Relaxed structures: Zn0.1875Cd0.8125Se/Cd0.9375Mg0.0625S0.875Se0.125 on InP(001)

Each layer is strained to the substrate's lattice, and an alloy is one quasirandom cell.

Bulk Cd0.9375Mg0.0625S0.875Se0.125, strained in its (001) plane (15 Cd, 1 Mg, 14 S and 2 Se atoms), relaxed in r2SCAN+rVV10:
32
Lattice="8.3226 0 0 0 8.3226 0 0 0 11.7399" pbc="T T T"
Cd 4.161 4.159 0.736
Cd 4.166 0.002 0.751
Cd 8.32 0.057 0.806
Cd 0.002 4.102 0.792
S 2.096 0.008 2.226
S 6.228 0.008 2.223
S 2.099 4.153 2.235
S 6.225 4.153 2.232
Cd 2.1 2.077 3.702
Cd 6.223 2.071 3.687
Cd 2.094 6.246 3.686
Cd 6.229 6.251 3.671
S 8.315 2.065 5.123
S 8.315 6.259 5.12
S 4.169 2.008 5.172
S 4.17 6.31 5.167
Cd 4.216 4.156 6.52
Cd 8.263 4.164 6.546
Mg 4.163 0.002 6.579
Cd 8.32 0 6.616
S 2.148 0.018 7.99
S 6.173 0.015 7.996
Se 2.087 4.148 8.054
S 6.231 4.147 8.057
Cd 6.233 2.062 9.521
Cd 2.147 6.32 9.521
Cd 6.178 6.261 9.463
Cd 2.088 2.006 9.579
S 4.176 2.072 11.022
S 8.308 2.068 11.004
S 4.178 6.25 11.029
Se 8.308 6.252 11.009

A superlattice of the two layers (43 Cd, 1 Mg, 22 S, 26 Se and 4 Zn atoms), relaxed in r2SCAN:
96
Lattice="8.3226 0 0 0 8.3226 0 0 0 36.274" pbc="T T T"
Cd 0.005 4.161 0.715
Zn 0.005 8.316 0.722
Cd 4.16 4.171 0.804
Cd 4.162 8.311 0.814
Se 1.941 8.318 2.239
Se 6.387 8.318 2.235
Se 6.277 4.163 2.347
Se 2.048 4.163 2.353
Cd 1.992 2.044 3.898
Cd 6.332 2.045 3.895
Cd 1.991 6.276 3.906
Cd 6.334 6.275 3.902
Se 4.163 2.071 5.375
Se 4.163 6.25 5.379
Se -0.001 2.076 5.635
Se 0 6.242 5.642
Zn 0 0 6.981
Cd 4.162 0.001 6.976
Zn 0 4.156 6.988
Cd 4.162 4.16 6.973
Se 1.969 0 8.426
Se 6.354 0 8.425
Se 1.965 4.16 8.449
Se 6.358 4.16 8.449
Cd 6.316 2.066 10.049
Cd 2.004 6.256 10.048
Cd 6.317 6.256 10.047
Cd 2.005 2.066 10.05
Se 4.161 6.243 11.55
Se 4.161 2.081 11.552
Se 8.321 1.971 11.758
Se 8.321 6.351 11.757
Cd 4.161 0 13.165
Zn 8.319 0 13.219
Cd 4.162 4.163 13.155
Cd 8.319 4.161 13.219
Se 1.982 0.002 14.666
Se 6.337 0.002 14.669
Se 2.101 4.163 14.78
Se 6.219 4.163 14.786
Cd 2.063 2.049 16.333
Cd 6.258 2.048 16.339
Cd 2.06 6.277 16.332
Cd 6.259 6.279 16.339
Se 4.158 2.066 17.924
Se 4.157 6.261 17.92
Se 0.002 2.085 17.963
Se 0.001 6.239 17.962
Cd 4.151 0 19.544
Cd 4.157 4.166 19.514
Cd 0.01 0 19.559
Cd 0.001 4.162 19.581
S 2.099 4.166 21.023
S 6.221 4.166 21.013
S 2.084 8.32 21.016
S 6.238 8.32 20.985
Cd 6.232 2.065 22.45
Cd 2.09 2.078 22.477
Cd 2.098 6.246 22.489
Cd 6.226 6.259 22.462
S 4.172 2.003 23.934
S 8.311 2.065 23.903
S 8.312 6.261 23.91
S 4.173 6.318 23.962
Cd 4.214 4.148 25.289
Cd 8.263 4.162 25.329
Mg 4.166 0.014 25.362
Cd 8.321 0.003 25.404
S 2.157 0.021 26.769
S 6.168 0.02 26.775
Se 2.091 4.146 26.829
S 6.225 4.146 26.83
Cd 6.168 6.259 28.235
Cd 6.226 2.068 28.298
Cd 2.157 6.318 28.296
Cd 2.097 2.009 28.358
S 4.178 2.083 29.812
S 8.307 2.066 29.765
S 4.18 6.239 29.817
Se 8.307 6.255 29.766
Cd 4.176 0.002 31.262
Cd 8.308 0.056 31.306
Cd 0.001 4.104 31.278
Cd 4.164 4.159 31.291
S 2.091 0.01 32.711
S 6.231 0.01 32.742
S 2.071 4.149 32.754
S 6.255 4.148 32.761
Cd 2.074 2.058 34.206
Cd 6.253 2.066 34.222
Cd 2.062 6.262 34.178
Cd 6.264 6.253 34.191
S 4.159 2.08 35.642
S 4.159 6.241 35.61
S 0.007 1.953 35.693
S 0.006 6.363 35.681
